Relaxed structures: F-43m AlP(110) on P42/mnm SnO2(110)

3 cells of AlP(110) on 3 of SnO2(110), with [1-1-2] along [1-10]; the film is strained by +1.6% and +0.4% in the plane and −0.4% along its normal. The learned potential PET-MAD placed the film on the substrate, for up to three pairs of terminations. DFT then relaxed up to 6 Å on each side of the interface, with the rest of the substrate held and the rest of the film rigid, and the same atoms of each slab alone.

The strained slab of F-43m AlP(110) alone (30 Al and 30 P atoms), relaxed in r2SCAN+rVV10:
60
Lattice="0 6.7203 0 -9.6145 0 0 0 0 30.72" pbc="T T F"
P -6.124 1.531 6.549
P -9.329 3.772 6.549
P -2.92 6.011 6.549
Al -3.893 1.306 7.146
Al -7.098 3.547 7.145
Al -0.689 5.787 7.145
P -9.247 0.519 8.638
Al -6.855 0.512 8.554
P -2.837 2.759 8.639
Al -0.445 2.753 8.555
P -6.043 4.999 8.639
Al -3.65 4.992 8.554
P -6.054 1.62 10.537
P -9.26 3.862 10.537
P -2.852 6.1 10.536
Al -3.659 1.623 10.572
Al -6.864 3.862 10.573
Al -0.456 6.104 10.572
P -9.247 0.519 12.473
Al -6.856 0.514 12.474
P -2.837 2.759 12.473
Al -0.447 2.754 12.474
P -6.042 4.999 12.473
Al -3.652 4.994 12.474
P -6.042 1.639 14.398
Al -3.652 1.634 14.398
P -9.247 3.879 14.398
Al -6.856 3.874 14.398
P -2.837 6.119 14.398
Al -0.447 6.114 14.398
P -9.247 0.519 16.322
Al -6.856 0.514 16.323
P -2.837 2.759 16.322
Al -0.447 2.754 16.323
P -6.042 4.999 16.322
Al -3.652 4.994 16.323
P -6.042 1.639 18.247
Al -3.652 1.634 18.247
P -9.247 3.879 18.247
Al -6.856 3.874 18.247
P -2.837 6.119 18.247
Al -0.447 6.114 18.247
Al -6.865 0.503 20.149
Al -0.455 2.743 20.149
Al -3.66 4.983 20.149
P -9.262 0.499 20.183
P -2.852 2.739 20.183
P -6.057 4.979 20.183
P -6.044 1.637 22.085
P -9.249 3.877 22.085
P -2.839 6.117 22.085
Al -3.651 1.632 22.167
Al -6.856 3.872 22.167
Al -0.446 6.112 22.167
Al -7.098 0.184 23.576
Al -0.689 2.424 23.576
Al -3.894 4.664 23.576
P -9.33 0.408 24.171
P -2.92 2.648 24.171
P -6.125 4.888 24.171
